Relaxed surfaces of ZnGa5O8 (F-43m)

Miller indices refer to the conventional cell with roughly a = 8.5 Å. A slab's termination, or an adsorbate's site, needn't be the most stable one. Unless it was free, the lattice is the bulk crystal's, which may come from another functional.

A (111) slab (10 Ga, 16 O and 2 Zn atoms), relaxed in RPBE with the first 16 atoms held:
28
Lattice="6.0846 0 0 -3.0423 5.2694 0 0 0 23.2352" pbc="T T F"
Ga 0 3.513 5.413
Zn 0 0 6.753
O 0 1.911 7
O -1.387 4.314 7
O 1.387 4.314 7
O 3.042 1.756 7.247
Ga -1.514 2.639 8.115
Ga 1.514 2.639 8.115
Ga 0 5.262 8.115
O 0 3.513 9.246
O 1.648 0.951 9.374
O 4.437 0.951 9.374
O 3.042 3.367 9.374
Ga 0 0 10.047
Ga 3.042 1.756 10.688
Zn 0 3.513 11.289
O 3.042 0.163 11.893
O 1.662 2.553 11.893
O 4.422 2.553 11.893
O 0 0 11.964
Ga 1.553 0.897 13.173
Ga 4.532 0.897 13.173
Ga 3.042 3.476 13.173
O 0 1.695 14.139
O 3.042 1.756 14.102
O -1.575 4.422 14.139
O 1.575 4.422 14.139
Ga 0 3.513 14.252

A (111) slab with O added as an adsorbate (10 Ga, 17 O and 2 Zn atoms), relaxed in RPBE with the first 19 atoms held:
29
Lattice="6.0846 0 0 -3.0423 5.2694 0 0 0 23.2352" pbc="T T F"
Ga 0 3.513 6.418
O 0 1.696 6.523
O -1.573 4.421 6.523
O 1.573 4.421 6.523
O 3.042 1.756 6.561
Ga 1.553 0.897 7.489
Ga 4.531 0.897 7.489
Ga 3.042 3.476 7.489
O 0 0 8.67
O 3.042 0.17 8.765
O 1.668 2.55 8.765
O 4.416 2.55 8.765
Zn 0 3.513 9.446
Ga 3.042 1.756 10.047
Ga 0 0 10.688
O 1.648 0.951 11.361
O 4.437 0.951 11.361
O 3.042 3.367 11.361
O 0 3.513 11.489
Ga 3.073 0.038 12.556
Ga 1.569 2.642 12.556
Ga -1.462 2.669 12.739
O 1.507 4.383 13.441
O 3.078 1.777 13.486
O 0.095 1.994 13.957
O -1.268 4.355 13.957
Zn 2.898 5.186 14.751
Ga 0.393 3.74 14.942
O 1.605 4.44 16.088

A (111) slab with O added as an adsorbate (10 Ga, 17 O and 2 Zn atoms), relaxed in RPBE with the first 19 atoms held:
29
Lattice="6.0846 0 0 -3.0423 5.2694 0 0 0 23.2352" pbc="T T F"
Ga 0 3.513 6.418
O 0 1.696 6.523
O -1.573 4.421 6.523
O 1.573 4.421 6.523
O 3.042 1.756 6.561
Ga 1.553 0.897 7.489
Ga 4.531 0.897 7.489
Ga 3.042 3.476 7.489
O 0 0 8.67
O 3.042 0.17 8.765
O 1.668 2.55 8.765
O 4.416 2.55 8.765
Zn 0 3.513 9.446
Ga 3.042 1.756 10.047
Ga 0 0 10.688
O 1.648 0.951 11.361
O 4.437 0.951 11.361
O 3.042 3.367 11.361
O 0 3.513 11.489
Ga 3.04 0.005 12.608
Ga 1.523 2.634 12.606
Ga 4.559 2.634 12.608
O 3.041 1.757 13.477
O 0 1.919 13.757
O -1.381 4.31 13.754
O 1.38 4.31 13.757
Zn 6.083 0.001 14.215
Ga 0.004 3.511 15.108
O -0.014 3.521 16.802

A (111) slab with Cl added as an adsorbate (1 Cl, 10 Ga, 16 O and 2 Zn atoms), relaxed in RPBE with the first 19 atoms held:
29
Lattice="6.0846 0 0 -3.0423 5.2694 0 0 0 23.2352" pbc="T T F"
Ga 0 3.513 6.418
O 0 1.696 6.523
O -1.573 4.421 6.523
O 1.573 4.421 6.523
O 3.042 1.756 6.561
Ga 1.553 0.897 7.489
Ga 4.531 0.897 7.489
Ga 3.042 3.476 7.489
O 0 0 8.67
O 3.042 0.17 8.765
O 1.668 2.55 8.765
O 4.416 2.55 8.765
Zn 0 3.513 9.446
Ga 3.042 1.756 10.047
Ga 0 0 10.688
O 1.648 0.951 11.361
O 4.437 0.951 11.361
O 3.042 3.367 11.361
O 0 3.513 11.489
Ga 3.042 0.023 12.567
Ga 1.54 2.623 12.566
Ga 4.544 2.623 12.566
O 3.042 1.757 13.5
O 0 1.93 13.821
O -1.37 4.306 13.823
O 1.37 4.306 13.823
Zn 0 0.001 14.284
Ga 0 3.512 14.954
Cl 0 3.512 17.11

A (111) slab with Cl added as an adsorbate (1 Cl, 10 Ga, 16 O and 2 Zn atoms), relaxed in RPBE with the first 19 atoms held:
29
Lattice="6.0846 0 0 -3.0423 5.2694 0 0 0 23.2352" pbc="T T F"
Ga 0 3.513 6.418
O 0 1.696 6.523
O -1.573 4.421 6.523
O 1.573 4.421 6.523
O 3.042 1.756 6.561
Ga 1.553 0.897 7.489
Ga 4.531 0.897 7.489
Ga 3.042 3.476 7.489
O 0 0 8.67
O 3.042 0.17 8.765
O 1.668 2.55 8.765
O 4.416 2.55 8.765
Zn 0 3.513 9.446
Ga 3.042 1.756 10.047
Ga 0 0 10.688
O 1.648 0.951 11.361
O 4.437 0.951 11.361
O 3.042 3.367 11.361
O 0 3.513 11.489
Ga 3.032 0.015 12.584
Ga 1.503 2.645 12.649
Ga 4.545 2.636 12.584
O 3.027 1.765 13.482
O -1.416 4.33 13.646
O -0.045 1.932 13.812
O 1.346 4.342 13.813
Zn 6.083 0.001 14.482
Ga -0.167 3.609 15.053
Cl -2.172 4.767 16.557

A (111) slab with Cl added as an adsorbate (1 Cl, 10 Ga, 16 O and 2 Zn atoms), relaxed in RPBE with the first 19 atoms held:
29
Lattice="6.0846 0 0 -3.0423 5.2694 0 0 0 23.2352" pbc="T T F"
Ga 0 3.513 6.418
O 0 1.696 6.523
O -1.573 4.421 6.523
O 1.573 4.421 6.523
O 3.042 1.756 6.561
Ga 1.553 0.897 7.489
Ga 4.531 0.897 7.489
Ga 3.042 3.476 7.489
O 0 0 8.67
O 3.042 0.17 8.765
O 1.668 2.55 8.765
O 4.416 2.55 8.765
Zn 0 3.513 9.446
Ga 3.042 1.756 10.047
Ga 0 0 10.688
O 1.648 0.951 11.361
O 4.437 0.951 11.361
O 3.042 3.367 11.361
O 0 3.513 11.489
Ga 3.042 0.005 12.606
Ga 1.525 2.632 12.606
Ga 4.56 2.632 12.606
O 3.042 1.756 13.479
O 0 1.915 13.754
O -1.384 4.312 13.754
O 1.384 4.312 13.754
Zn 0 0 14.533
Ga 0 3.513 15.02
Cl 0 0 16.734

A (111) slab (10 Ga, 16 O and 2 Zn atoms), relaxed in RPBE with the first 19 atoms held:
28
Lattice="6.0846 0 0 -3.0423 5.2694 0 0 0 23.2352" pbc="T T F"
Ga 0 3.513 6.418
O 0 1.696 6.523
O -1.573 4.421 6.523
O 1.573 4.421 6.523
O 3.042 1.756 6.561
Ga 1.553 0.897 7.489
Ga 4.531 0.897 7.489
Ga 3.042 3.476 7.489
O 0 0 8.67
O 3.042 0.17 8.765
O 1.668 2.55 8.765
O 4.416 2.55 8.765
Zn 0 3.513 9.446
Ga 3.042 1.756 10.047
Ga 0 0 10.688
O 1.648 0.951 11.361
O 4.437 0.951 11.361
O 3.042 3.367 11.361
O 0 3.513 11.489
Ga -1.515 2.64 12.619
Ga 1.513 2.639 12.625
Ga -0.001 5.262 12.619
O 3.042 1.757 13.49
O -0.002 1.912 13.734
O -1.388 4.315 13.734
O 1.385 4.315 13.734
Zn 6.083 0.001 13.981
Ga -0.005 3.516 15.322

A (111) slab with N added as an adsorbate (10 Ga, 1 N, 16 O and 2 Zn atoms), relaxed in RPBE with the first 19 atoms held:
29
Lattice="6.0846 0 0 -3.0423 5.2694 0 0 0 23.2352" pbc="T T F"
Ga 0 3.513 6.418
O 0 1.696 6.523
O -1.573 4.421 6.523
O 1.573 4.421 6.523
O 3.042 1.756 6.561
Ga 1.553 0.897 7.489
Ga 4.531 0.897 7.489
Ga 3.042 3.476 7.489
O 0 0 8.67
O 3.042 0.17 8.765
O 1.668 2.55 8.765
O 4.416 2.55 8.765
Zn 0 3.513 9.446
Ga 3.042 1.756 10.047
Ga 0 0 10.688
O 1.648 0.951 11.361
O 4.437 0.951 11.361
O 3.042 3.367 11.361
O 0 3.513 11.489
Ga 3.066 0.036 12.561
Ga 1.564 2.638 12.561
Ga -1.47 2.664 12.72
O 3.076 1.776 13.485
O 1.502 4.38 13.459
O 0.09 1.988 13.934
O -1.276 4.353 13.934
Zn 2.932 5.206 14.742
Ga 0.359 3.721 14.955
N 1.656 4.469 16.135

A (111) slab with N added as an adsorbate (10 Ga, 1 N, 16 O and 2 Zn atoms), relaxed in RPBE with the first 16 atoms held:
29
Lattice="6.0846 0 0 -3.0423 5.2694 0 0 0 23.2352" pbc="T T F"
Ga 0 3.513 5.413
Zn 0 0 6.753
O 0 1.911 7
O -1.387 4.314 7
O 1.387 4.314 7
O 3.042 1.756 7.247
Ga -1.514 2.639 8.115
Ga 1.514 2.639 8.115
Ga 0 5.262 8.115
O 0 3.513 9.246
O 1.648 0.951 9.374
O 4.437 0.951 9.374
O 3.042 3.367 9.374
Ga 0 0 10.047
Ga 3.042 1.756 10.688
Zn 0 3.513 11.289
O 3.042 0.15 11.835
O 1.664 2.531 11.907
O 4.42 2.531 11.907
O 0 0.027 11.962
Ga 1.591 0.842 13.084
Ga 4.494 0.842 13.084
Ga 3.042 3.447 13.246
O 0 1.706 14.139
O 3.042 1.702 14.094
O -1.567 4.465 14.106
O 1.567 4.465 14.106
Ga 0 3.849 14.907
N 0 2.001 15.495

A (111) slab with CO added as an adsorbate (1 C, 10 Ga, 17 O and 2 Zn atoms), relaxed in RPBE with the first 16 atoms held:
30
Lattice="6.0846 0 0 -3.0423 5.2694 0 0 0 23.2352" pbc="T T F"
Ga 0 3.513 5.413
Zn 0 0 6.753
O 0 1.911 7
O -1.387 4.314 7
O 1.387 4.314 7
O 3.042 1.756 7.247
Ga -1.514 2.639 8.115
Ga 1.514 2.639 8.115
Ga 0 5.262 8.115
O 0 3.513 9.246
O 1.648 0.951 9.374
O 4.437 0.951 9.374
O 3.042 3.367 9.374
Ga 0 0 10.047
Ga 3.042 1.756 10.688
Zn 0 3.513 11.289
O 3.043 0.166 11.894
O 1.665 2.552 11.894
O 4.42 2.552 11.893
O 0.001 0 11.96
Ga 1.552 0.896 13.164
Ga 4.534 0.896 13.164
Ga 3.044 3.479 13.164
O 0.001 1.692 14.136
O 3.043 1.757 14.114
O -1.577 4.425 14.136
O 1.579 4.425 14.135
Ga 0.001 3.514 14.341
C 0.058 3.555 16.745
O 0.124 3.601 17.877

A (111) slab with CO added as an adsorbate (1 C, 10 Ga, 17 O and 2 Zn atoms), relaxed in RPBE with the first 19 atoms held:
30
Lattice="6.0846 0 0 -3.0423 5.2694 0 0 0 23.2352" pbc="T T F"
Ga 0 3.513 6.418
O 0 1.696 6.523
O -1.573 4.421 6.523
O 1.573 4.421 6.523
O 3.042 1.756 6.561
Ga 1.553 0.897 7.489
Ga 4.531 0.897 7.489
Ga 3.042 3.476 7.489
O 0 0 8.67
O 3.042 0.17 8.765
O 1.668 2.55 8.765
O 4.416 2.55 8.765
Zn 0 3.513 9.446
Ga 3.042 1.756 10.047
Ga 0 0 10.688
O 1.648 0.951 11.361
O 4.437 0.951 11.361
O 3.042 3.367 11.361
O 0 3.513 11.489
Ga -1.517 2.637 12.611
Ga 1.517 2.638 12.611
Ga 0 5.265 12.611
O 3.042 1.757 13.492
O 0 1.91 13.734
O -1.388 4.315 13.734
O 1.389 4.315 13.734
Zn 0 0.001 14.223
Ga 0 3.513 15.215
C 0.014 0.014 16.498
O 0.019 0.022 17.635

A (111) slab with CO2H added as an adsorbate (1 C, 10 Ga, 1 H, 18 O and 2 Zn atoms), relaxed in RPBE with the first 16 atoms held:
32
Lattice="6.0846 0 0 -3.0423 5.2694 0 0 0 23.2352" pbc="T T F"
Ga 0 3.513 5.413
Zn 0 0 6.753
O 0 1.911 7
O -1.387 4.314 7
O 1.387 4.314 7
O 3.042 1.756 7.247
Ga -1.514 2.639 8.115
Ga 1.514 2.639 8.115
Ga 0 5.262 8.115
O 0 3.513 9.246
O 1.648 0.951 9.374
O 4.437 0.951 9.374
O 3.042 3.367 9.374
Ga 0 0 10.047
Ga 3.042 1.756 10.688
Zn 0 3.513 11.289
O 3.03 0.141 11.843
O 1.664 2.519 11.935
O 0.002 0.057 11.965
O 4.422 2.522 11.95
Ga 1.56 0.83 13.062
Ga 4.51 0.819 13.055
Ga 3.035 3.4 13.279
O 3.043 1.633 14.125
O 1.604 4.474 14.12
O -1.647 4.496 14.202
O 0.038 1.761 14.315
Ga 0.029 4.389 15.199
H -2.551 5.136 15.529
C 0.067 1.689 15.627
O 0.255 0.539 16.243
O -0.07 2.727 16.349

A (111) slab with CO2H added as an adsorbate (1 C, 10 Ga, 1 H, 18 O and 2 Zn atoms), relaxed in RPBE with the first 19 atoms held:
32
Lattice="6.0846 0 0 -3.0423 5.2694 0 0 0 23.2352" pbc="T T F"
Ga 0 3.513 6.418
O 0 1.696 6.523
O -1.573 4.421 6.523
O 1.573 4.421 6.523
O 3.042 1.756 6.561
Ga 1.553 0.897 7.489
Ga 4.531 0.897 7.489
Ga 3.042 3.476 7.489
O 0 0 8.67
O 3.042 0.17 8.765
O 1.668 2.55 8.765
O 4.416 2.55 8.765
Zn 0 3.513 9.446
Ga 3.042 1.756 10.047
Ga 0 0 10.688
O 1.648 0.951 11.361
O 4.437 0.951 11.361
O 3.042 3.367 11.361
O 0 3.513 11.489
Ga 1.541 2.611 12.545
Ga 4.544 2.611 12.545
Ga 3.042 0.01 12.598
O 3.042 1.751 13.505
O 0 1.885 13.665
O -1.373 4.281 13.885
O 1.373 4.281 13.885
Zn 0 0.019 14.405
Ga 0 3.377 14.928
O 0 0.952 16.464
C 0 2.199 16.589
O 0 2.754 17.832
H 0 2.009 18.472

A (111) slab with H added as an adsorbate (10 Ga, 1 H, 16 O and 2 Zn atoms), relaxed in RPBE with the first 16 atoms held:
29
Lattice="6.0846 0 0 -3.0423 5.2694 0 0 0 23.2352" pbc="T T F"
Ga 0 3.513 5.413
Zn 0 0 6.753
O 0 1.911 7
O -1.387 4.314 7
O 1.387 4.314 7
O 3.042 1.756 7.247
Ga -1.514 2.639 8.115
Ga 1.514 2.639 8.115
Ga 0 5.262 8.115
O 0 3.513 9.246
O 1.648 0.951 9.374
O 4.437 0.951 9.374
O 3.042 3.367 9.374
Ga 0 0 10.047
Ga 3.042 1.756 10.688
Zn 0 3.513 11.289
O 0.001 0 11.929
O 3.041 0.196 11.936
O 1.691 2.537 11.935
O 4.393 2.538 11.936
Ga 1.485 0.857 13.127
Ga 4.597 0.859 13.126
Ga 3.042 3.555 13.127
O -0.002 1.696 14.097
O -1.58 4.425 14.108
O 1.573 4.423 14.097
O 3.042 1.757 14.198
Ga -0.001 3.513 14.682
H 3.044 1.756 15.171

A (111) slab with H added as an adsorbate (10 Ga, 1 H, 16 O and 2 Zn atoms), relaxed in RPBE with the first 19 atoms held:
29
Lattice="6.0846 0 0 -3.0423 5.2694 0 0 0 23.2352" pbc="T T F"
Ga 0 3.513 6.418
O 0 1.696 6.523
O -1.573 4.421 6.523
O 1.573 4.421 6.523
O 3.042 1.756 6.561
Ga 1.553 0.897 7.489
Ga 4.531 0.897 7.489
Ga 3.042 3.476 7.489
O 0 0 8.67
O 3.042 0.17 8.765
O 1.668 2.55 8.765
O 4.416 2.55 8.765
Zn 0 3.513 9.446
Ga 3.042 1.756 10.047
Ga 0 0 10.688
O 1.648 0.951 11.361
O 4.437 0.951 11.361
O 3.042 3.367 11.361
O 0 3.513 11.489
Ga 3.042 0.018 12.571
Ga 1.537 2.626 12.571
Ga 4.548 2.626 12.571
O 3.042 1.757 13.498
O 0 1.933 13.805
O -1.368 4.303 13.804
O 1.368 4.303 13.804
Zn 0 0 14.387
Ga 0 3.513 14.948
H 0 3.514 16.492

A (111) slab with OH added as an adsorbate (10 Ga, 1 H, 17 O and 2 Zn atoms), relaxed in RPBE with the first 19 atoms held:
30
Lattice="6.0846 0 0 -3.0423 5.2694 0 0 0 23.2352" pbc="T T F"
Ga 0 3.513 6.418
O 0 1.696 6.523
O -1.573 4.421 6.523
O 1.573 4.421 6.523
O 3.042 1.756 6.561
Ga 1.553 0.897 7.489
Ga 4.531 0.897 7.489
Ga 3.042 3.476 7.489
O 0 0 8.67
O 3.042 0.17 8.765
O 1.668 2.55 8.765
O 4.416 2.55 8.765
Zn 0 3.513 9.446
Ga 3.042 1.756 10.047
Ga 0 0 10.688
O 1.648 0.951 11.361
O 4.437 0.951 11.361
O 3.042 3.367 11.361
O 0 3.513 11.489
Ga 3.042 0.02 12.57
Ga 1.538 2.624 12.57
Ga 4.546 2.625 12.573
O 3.041 1.756 13.498
O -0.003 1.929 13.813
O -1.375 4.303 13.814
O 1.374 4.306 13.812
Zn 0.001 0.002 14.335
Ga 0.009 3.52 14.95
O 0.207 3.622 16.744
H -0.549 3.235 17.217

A (111) slab with OH added as an adsorbate (10 Ga, 1 H, 17 O and 2 Zn atoms), relaxed in RPBE with the first 19 atoms held:
30
Lattice="6.0846 0 0 -3.0423 5.2694 0 0 0 23.2352" pbc="T T F"
Ga 0 3.513 6.418
O 0 1.696 6.523
O -1.573 4.421 6.523
O 1.573 4.421 6.523
O 3.042 1.756 6.561
Ga 1.553 0.897 7.489
Ga 4.531 0.897 7.489
Ga 3.042 3.476 7.489
O 0 0 8.67
O 3.042 0.17 8.765
O 1.668 2.55 8.765
O 4.416 2.55 8.765
Zn 0 3.513 9.446
Ga 3.042 1.756 10.047
Ga 0 0 10.688
O 1.648 0.951 11.361
O 4.437 0.951 11.361
O 3.042 3.367 11.361
O 0 3.513 11.489
Ga 1.534 2.613 12.571
Ga 4.55 2.613 12.571
Ga 0 5.232 12.675
O 3.042 1.727 13.488
O 0 1.856 13.583
O -1.393 4.236 13.854
O 1.393 4.236 13.853
Zn 0 0.014 14.471
Ga 0 3.193 15.059
O -0.005 1.367 16.044
H 0.009 1.262 17.01
